Relaxed structures: P-3m1 MgBr2(0001) on P21/m ZrS3(001)

6 cells of MgBr2(0001) on 4 of ZrS3(001), with [11-20] along [010]; the film is strained by +3.5% and −4.9% in the plane and +1.0% along its normal. The learned potential PET-MAD placed the film on the substrate, for up to three pairs of terminations. DFT then relaxed up to 6 Å on each side of the interface, with the rest of the substrate held and the rest of the film rigid, and the same atoms of each slab alone.

The interface (36 Br, 18 Mg, 72 S and 24 Zr atoms), relaxed in r2SCAN+rVV10:
150
Lattice="3.6367 0 0 0 20.5715 0 0 0 56" pbc="T T F"
S 0.903 1.978 6.573
S 0.91 5.057 6.566
S 0.903 7.121 6.573
S 0.91 10.2 6.566
S 0.903 12.264 6.573
S 0.91 15.343 6.566
S 0.903 17.407 6.573
S 0.91 20.486 6.566
Zr 2.726 0.946 8.142
Zr 2.726 6.089 8.142
Zr 2.726 11.232 8.142
Zr 2.726 16.375 8.142
S 2.728 3.518 9.054
S 2.728 8.661 9.054
S 2.728 13.804 9.054
S 2.728 18.947 9.054
S 0.908 0.942 10.006
S 0.908 6.085 10.006
S 0.908 11.228 10.006
S 0.908 16.371 10.006
Zr 0.909 3.515 10.917
Zr 0.909 8.658 10.917
Zr 0.909 13.801 10.917
Zr 0.909 18.944 10.917
S 2.728 2.474 12.477
S 2.728 4.537 12.497
S 2.728 7.617 12.477
S 2.728 9.68 12.497
S 2.728 12.76 12.477
S 2.728 14.823 12.497
S 2.728 17.903 12.477
S 2.728 19.966 12.497
S 0.909 1.086 15.517
S 0.909 3.149 15.537
S 0.909 6.229 15.517
S 0.909 8.292 15.537
S 0.909 11.371 15.517
S 0.909 13.435 15.537
S 0.909 16.514 15.517
S 0.909 18.578 15.537
Zr 2.728 2.108 17.096
Zr 2.728 7.251 17.096
Zr 2.728 12.394 17.096
Zr 2.728 17.537 17.096
S 2.728 4.681 17.993
S 2.728 9.824 17.993
S 2.728 14.967 17.993
S 2.728 20.11 17.993
S 0.909 2.108 18.966
S 0.909 7.251 18.966
S 0.909 12.394 18.966
S 0.909 17.536 18.966
Zr 0.909 4.681 19.863
Zr 0.909 9.823 19.863
Zr 0.909 14.966 19.863
Zr 0.909 20.109 19.863
S 2.728 0.56 21.443
S 2.728 3.64 21.423
S 2.728 5.703 21.443
S 2.728 8.783 21.423
S 2.728 10.846 21.443
S 2.728 13.925 21.423
S 2.728 15.989 21.443
S 2.728 19.068 21.423
S 0.909 2.251 24.463
S 0.909 4.315 24.483
S 0.909 7.394 24.463
S 0.909 9.458 24.483
S 0.909 12.537 24.463
S 0.909 14.6 24.483
S 0.909 17.68 24.463
S 0.909 19.743 24.483
Zr 2.728 3.274 26.043
Zr 2.728 8.417 26.043
Zr 2.728 13.56 26.043
Zr 2.728 18.703 26.043
S 2.735 0.705 26.939
S 2.735 5.844 26.94
S 2.721 10.99 26.94
S 2.721 16.13 26.941
S 0.913 3.273 27.916
S 0.91 8.416 27.91
S 0.906 13.559 27.916
S 0.909 18.702 27.91
Zr 0.921 0.704 28.81
Zr 0.921 5.843 28.811
Zr 0.899 10.99 28.811
Zr 0.899 16.129 28.811
S 2.729 1.726 30.397
S 2.73 4.821 30.398
S 2.753 6.891 30.361
S 2.703 9.943 30.362
S 2.728 12.013 30.397
S 2.727 15.106 30.398
S 2.702 17.176 30.364
S 2.754 20.228 30.36
Br 0.033 3.285 33.83
Br 1.823 6.713 33.843
Br 0.044 10.146 33.84
Br 1.833 13.573 33.829
Br 0.043 16.998 33.84
Br 1.822 20.427 33.844
Mg 1.843 2.133 35.345
Mg 0.014 5.556 35.349
Mg 0.023 12.422 35.343
Mg 1.852 15.843 35.349
Mg 1.851 8.993 35.356
Mg 0.015 19.276 35.36
Br 0.02 0.98 36.862
Br 1.838 4.403 36.86
Br 0.025 7.834 36.862
Br 1.846 11.268 36.859
Br 0.028 14.691 36.86
Br 1.841 18.118 36.867
Br 0.019 3.155 40.111
Br 1.838 6.583 40.111
Br 0.019 10.012 40.111
Br 1.838 13.44 40.111
Br 0.019 16.869 40.111
Br 1.838 20.297 40.111
Mg 1.839 2.008 41.621
Mg 0.021 5.437 41.621
Mg 1.839 8.865 41.621
Mg 0.021 12.294 41.621
Mg 1.839 15.722 41.621
Mg 0.021 19.151 41.621
Br 0.021 0.859 43.13
Br 1.839 4.288 43.13
Br 0.021 7.716 43.13
Br 1.839 11.145 43.13
Br 0.021 14.574 43.13
Br 1.839 18.002 43.13
Br 0.013 3.082 46.42
Br 1.832 6.511 46.42
Br 0.013 9.939 46.42
Br 1.832 13.368 46.42
Br 0.013 16.796 46.42
Br 1.832 20.225 46.42
Mg 1.831 1.93 47.929
Mg 0.013 5.359 47.929
Mg 1.831 8.788 47.929
Mg 0.013 12.216 47.929
Mg 1.831 15.645 47.929
Mg 0.013 19.073 47.929
Br 0.015 0.777 49.447
Br 1.833 4.206 49.447
Br 0.015 7.634 49.447
Br 1.833 11.063 49.447
Br 0.015 14.492 49.447
Br 1.833 17.92 49.447

The strained slab of P-3m1 MgBr2(0001) alone (36 Br and 18 Mg atoms), relaxed in r2SCAN+rVV10:
54
Lattice="3.6367 0 0 0 20.5715 0 0 0 28.8" pbc="T T F"
Br 0.028 3.291 6.6
Br 1.844 6.716 6.601
Br 0.026 10.145 6.601
Br 1.845 13.574 6.601
Br 0.029 17.005 6.599
Br 1.846 20.433 6.602
Mg 1.844 2.14 8.118
Mg 0.025 5.566 8.117
Mg 1.844 8.993 8.118
Mg 0.026 12.422 8.117
Mg 1.846 15.851 8.116
Mg 0.027 19.28 8.116
Br 0.028 0.98 9.624
Br 1.846 4.409 9.625
Br 0.026 7.835 9.625
Br 1.845 11.265 9.625
Br 0.026 14.694 9.623
Br 1.846 18.122 9.623
Br 0.02 3.14 12.866
Br 1.838 6.569 12.866
Br 0.02 9.998 12.866
Br 1.838 13.426 12.866
Br 0.02 16.855 12.866
Br 1.838 20.283 12.866
Mg 1.839 1.994 14.376
Mg 0.021 5.423 14.376
Mg 1.839 8.851 14.376
Mg 0.021 12.28 14.376
Mg 1.839 15.708 14.376
Mg 0.021 19.137 14.376
Br 0.021 0.845 15.884
Br 1.84 4.274 15.884
Br 0.021 7.702 15.884
Br 1.84 11.131 15.884
Br 0.021 14.56 15.884
Br 1.84 17.988 15.884
Br 0.014 3.068 19.174
Br 1.832 6.497 19.174
Br 0.014 9.925 19.174
Br 1.832 13.354 19.174
Br 0.014 16.782 19.174
Br 1.832 20.211 19.174
Mg 1.831 1.917 20.684
Mg 0.013 5.345 20.684
Mg 1.831 8.774 20.684
Mg 0.013 12.202 20.684
Mg 1.831 15.631 20.684
Mg 0.013 19.059 20.684
Br 0.015 0.763 22.201
Br 1.834 4.192 22.201
Br 0.015 7.62 22.201
Br 1.834 11.049 22.201
Br 0.015 14.477 22.201
Br 1.834 17.906 22.201
